Relaxed surfaces of Mg2MnO4 (P4122)

Miller indices refer to the conventional cell with roughly a = 5.9 Å, c = 8.3 Å. A slab's termination, or an adsorbate's site, needn't be the most stable one. Unless it was free, the lattice is the bulk crystal's, which may come from another functional.

A (110) slab (32 Mg, 16 Mn and 64 O atoms), relaxed in r2SCAN:
112
Lattice="8.2218 0 0 0 8.3401 0 0 0 31.0001" pbc="T T F"
O 3.986 3.199 8.037
O 6.363 5.138 8.037
O 2.127 1.331 8.131
O 8.221 7.006 8.131
O 0.148 3.312 8.245
O 1.98 5.024 8.245
Mg 4.062 1.044 8.287
Mg 6.181 3.113 8.342
Mg 4.161 5.226 8.339
Mg 6.285 7.292 8.287
O 6.105 1.053 8.394
Mn 2.109 3.116 8.35
Mn 0.017 5.22 8.351
O 4.243 7.284 8.393
Mg 1.063 8.338 9.093
O 2.08 3.202 10.145
O 0.045 5.134 10.145
O 4.296 0.904 10.3
Mn 6.209 1.024 10.294
O 6.26 2.861 10.316
Mg 0.063 3.061 10.323
Mg 2.063 5.275 10.323
O 4.088 5.476 10.315
Mn 4.139 7.312 10.294
O 6.052 7.433 10.3
O 8.121 0.997 10.41
O 2.227 7.34 10.41
Mg 3.152 2.081 11.351
Mg 7.196 6.257 11.351
O 6.359 1.041 12.232
O 3.989 7.296 12.231
O 0.046 2.896 12.322
O 2.08 5.442 12.321
O 1.94 0.909 12.385
Mn 0.038 1.023 12.369
Mg 6.197 3.118 12.353
Mg 4.151 5.219 12.352
Mn 2.088 7.315 12.369
O 0.186 7.428 12.385
O 4.147 3.195 12.595
O 6.201 5.143 12.595
Mg 5.173 -0.001 13.421
Mg 1.063 4.169 13.419
O 0.025 0.973 14.237
O 2.101 7.366 14.237
Mg 2.089 1.061 14.448
O 6.049 3.265 14.448
O 4.299 5.075 14.448
Mg 0.037 7.278 14.448
O 4.154 1.266 14.518
Mn 4.149 3.134 14.459
Mn 6.198 5.205 14.459
O 6.194 7.073 14.518
O 2.245 3.126 14.597
O 8.103 5.213 14.597
Mg 7.23 2.083 15.5
Mg 3.119 6.257 15.5
O 3.992 3.127 16.403
O 6.355 5.214 16.403
O 2.083 1.267 16.482
Mn 2.087 3.135 16.541
Mn 0.038 5.206 16.541
O 0.043 7.074 16.482
Mg 4.148 1.062 16.552
O 0.188 3.266 16.552
O 1.938 5.075 16.552
Mg 6.199 7.279 16.552
O 6.212 0.974 16.763
O 4.136 7.368 16.763
Mg 1.062 0.001 17.579
Mg 5.174 4.171 17.582
O 2.09 3.197 18.405
O 0.036 5.145 18.405
O 4.297 0.912 18.615
Mn 6.199 1.026 18.631
Mg 0.04 3.121 18.648
Mg 2.086 5.222 18.647
Mn 4.149 7.317 18.631
O 6.051 7.431 18.615
O 6.191 2.898 18.679
O 4.157 5.444 18.678
O 8.1 1.044 18.769
O 2.248 7.299 18.768
Mg 3.085 2.083 19.649
Mg 7.263 6.259 19.649
O 6.338 1 20.59
O 4.01 7.343 20.59
O 1.941 0.907 20.7
Mn 0.028 1.028 20.706
O 8.199 2.864 20.685
Mg 6.173 3.065 20.678
Mg 4.174 5.279 20.677
O 2.149 5.479 20.684
Mn 2.098 7.316 20.706
O 0.185 7.436 20.7
O 4.156 3.206 20.855
O 6.191 5.138 20.855
Mg 5.174 0.002 21.907
O 0.132 1.056 22.607
Mn 4.128 3.12 22.65
Mn 6.22 5.224 22.65
O 1.994 7.287 22.607
Mg 2.174 1.048 22.713
Mg 0.05 3.114 22.661
Mg 2.07 5.227 22.658
Mg 8.173 7.296 22.713
O 6.091 3.316 22.755
O 4.258 5.028 22.755
O 4.11 1.334 22.869
O 6.238 7.009 22.869
O 2.253 3.202 22.964
O 8.097 5.141 22.963

A (110) slab (32 Mg, 16 Mn and 64 O atoms, net moment 2 μB), relaxed in r2SCAN with the first 52 atoms held:
112
Lattice="8.2218 0 0 0 8.3401 0 0 0 30.0958" pbc="T T F"
O 6.32 1.045 12.234
O 3.958 7.295 12.234
O 0.007 2.906 12.308
O 2.048 5.434 12.308
O 1.902 0.904 12.375
Mn 0 1.04 12.37
Mg 6.166 3.112 12.388
Mg 4.111 5.228 12.388
Mn 2.055 7.3 12.37
O 0.153 7.436 12.375
O 4.103 3.192 12.594
O 6.174 5.148 12.594
Mg 5.139 0 13.419
Mg 1.028 4.17 13.411
O 8.214 0.978 14.236
O 2.063 7.362 14.236
Mg 2.055 1.058 14.442
Mg 0 7.282 14.442
O 4.118 1.264 14.522
Mn 4.111 3.13 14.46
O 6.013 3.266 14.455
O 4.264 5.074 14.455
Mn 6.166 5.21 14.46
O 6.159 7.076 14.522
O 2.209 3.125 14.596
O 8.069 5.215 14.596
Mg 7.194 2.081 15.5
Mg 3.083 6.259 15.5
O 3.958 3.125 16.404
O 6.32 5.215 16.404
O 2.048 1.264 16.478
Mn 2.055 3.13 16.54
O 0.153 3.266 16.545
O 1.902 5.074 16.545
Mn 0 5.21 16.54
O 0.007 7.076 16.478
Mg 4.111 1.058 16.558
Mg 6.166 7.282 16.558
O 6.174 0.978 16.764
O 4.103 7.362 16.764
Mg 1.028 0 17.581
Mg 5.139 4.17 17.589
O 2.063 3.192 18.406
O 8.214 5.148 18.406
O 4.264 0.904 18.625
Mn 6.166 1.04 18.63
Mg 0 3.112 18.612
Mg 2.055 5.228 18.612
Mn 4.111 7.3 18.63
O 6.013 7.436 18.625
O 6.159 2.906 18.692
O 4.118 5.434 18.692
Mg 6.426 2.892 7.92
Mg 3.851 5.448 7.92
O 2.14 1.297 8.061
O 0.097 3.287 8.1
O 4.138 3.272 8.085
O 1.959 5.053 8.1
O 6.14 5.068 8.085
O 8.138 7.043 8.061
Mn 2.076 3.115 8.194
Mn 8.201 5.225 8.194
Mg 4.044 1.095 8.31
Mg 6.233 7.245 8.31
O 6.092 0.993 8.373
O 4.185 7.347 8.373
Mg 1.028 0 9.02
Mg 5.139 4.17 9.638
O 2.089 3.233 10.187
O 8.189 5.107 10.187
O 4.272 0.917 10.32
Mn 6.202 0.982 10.3
O 6.268 2.847 10.283
Mg 0.102 3.104 10.295
Mg 1.953 5.236 10.295
O 4.009 5.493 10.283
Mn 4.075 7.358 10.3
O 6.005 7.423 10.32
O 8.078 0.993 10.388
O 2.199 7.348 10.388
Mg 3.051 2.09 11.369
Mg 7.226 6.25 11.369
O 8.062 1.059 18.741
O 2.215 7.281 18.741
Mg 3.087 2.085 19.641
Mg 7.19 6.255 19.641
O 1.913 0.907 20.635
O 6.337 1.019 20.58
O 3.941 7.321 20.58
O 0.143 7.433 20.635
Mn 0.025 1.027 20.708
O 0.044 2.889 20.663
Mg 6.218 3.069 20.742
Mg 4.059 5.271 20.742
O 2.012 5.451 20.663
Mn 2.03 7.313 20.708
O 4.146 3.22 20.812
O 6.131 5.12 20.812
Mg 5.139 0 21.871
Mg 1.028 4.17 21.901
O 0.166 0.836 22.512
O 1.89 7.504 22.512
Mn 4.122 3.148 22.607
Mn 6.156 5.192 22.607
Mg 2.171 1.18 22.71
Mg 8.107 7.16 22.71
O 4.13 1.351 22.8
O 5.976 3.327 22.765
O 4.301 5.013 22.765
O 6.147 6.989 22.8
O 2.345 3.137 22.873
O 7.933 5.203 22.873

A (001) slab (32 Mg, 16 Mn and 64 O atoms), relaxed in r2SCAN:
112
Lattice="8.3401 0 0 0 8.3401 0 0 0 30.7636" pbc="T T F"
Mg 5.516 0.834 7.852
O 3.335 0.855 8.004
O 7.188 4.911 8.049
O 7.423 1.251 8.121
Mg 1.182 1.068 8.234
O 5.428 2.966 8.183
Mg 5.226 5.106 8.235
O 3.267 5.531 8.187
O 1.351 7.435 8.248
Mn 3.145 7.302 8.334
O 5.15 7.272 8.318
O 0.856 3.109 8.409
Mn 7.312 3.141 8.351
Mg 0.012 6.187 9.008
Mg 3.985 2.183 9.304
O 3.317 7.297 10.146
Mg 7.368 0.98 10.235
O 7.416 3.062 10.161
Mg 3.076 5.243 10.223
Mn 5.285 7.258 10.221
O 7.128 7.297 10.223
O 5.261 0.896 10.295
O 1.033 1.269 10.274
Mn 1.031 3.154 10.259
O 2.865 3.261 10.327
O 5.144 5.398 10.266
O 1 5.093 10.402
Mg 6.255 4.181 11.305
Mg 2.078 8.324 11.298
O 5.242 7.439 12.123
O 1.03 3.29 12.183
Mn 5.227 1.039 12.262
O 7.092 0.97 12.282
O 5.148 2.9 12.281
Mg 3.099 3.138 12.339
Mn 1.034 5.22 12.304
O 2.898 5.176 12.313
O 0.978 7.087 12.318
Mg 7.298 7.269 12.299
O 3.282 1.052 12.435
O 7.434 5.219 12.472
Mg 0.001 2.076 13.329
Mg 4.187 6.261 13.315
O 5.094 1.039 14.165
O 0.905 5.222 14.217
O 1.279 0.985 14.346
Mn 3.144 1.037 14.343
O 5.439 5.142 14.341
O 3.209 2.906 14.373
Mg 5.244 3.106 14.352
Mn 7.31 5.212 14.365
O 7.364 7.077 14.369
Mg 1.062 7.284 14.364
O 7.308 3.264 14.519
O 3.133 7.441 14.495
Mg 6.262 0.001 15.379
Mg 2.092 4.17 15.384
O 3.138 0.907 16.245
O 7.304 5.07 16.268
Mg 1.074 1.065 16.411
O 7.379 1.265 16.39
Mn 7.314 3.134 16.42
O 5.449 3.186 16.417
Mg 5.232 5.227 16.399
O 3.194 5.434 16.394
Mn 3.14 7.299 16.399
O 1.269 7.369 16.422
O 5.076 7.289 16.546
O 0.924 3.132 16.598
Mg 4.171 2.095 17.434
Mg 0.017 6.25 17.448
O 7.453 3.119 18.329
O 3.264 7.292 18.291
Mg 7.269 1.032 18.425
O 5.149 5.424 18.445
O 0.978 1.27 18.483
Mn 1.057 3.132 18.501
O 2.922 3.201 18.481
Mg 3.129 5.242 18.464
Mn 5.204 7.291 18.459
O 7.069 7.335 18.45
O 5.2 0.881 18.58
O 1.073 5.072 18.64
Mg 6.249 4.188 19.466
Mg 2.085 8.33 19.458
O 7.036 0.91 20.436
O 5.171 7.418 20.361
Mn 5.202 1.017 20.504
O 5.204 2.902 20.489
Mg 3.199 3.191 20.528
O 1.092 3.275 20.468
O 2.959 5.214 20.541
Mn 1.116 5.253 20.542
O 0.975 7.113 20.497
Mg 7.247 7.268 20.54
O 3.246 1.109 20.602
O 7.488 5.214 20.618
Mg 8.156 1.987 21.459
Mg 4.183 6.324 21.755
Mn 3.143 1.03 22.412
O 5.027 1.062 22.354
O 0.981 5.239 22.445
Mn 7.316 5.209 22.43
Mg 5.353 3.103 22.53
O 5.522 5.075 22.515
Mg 1.057 7.405 22.528
O 1.259 1.205 22.58
O 3.254 2.92 22.643
O 7.438 6.98 22.576
O 3.019 7.6 22.715
O 7.507 3.315 22.759
Mg 1.347 3.337 22.911
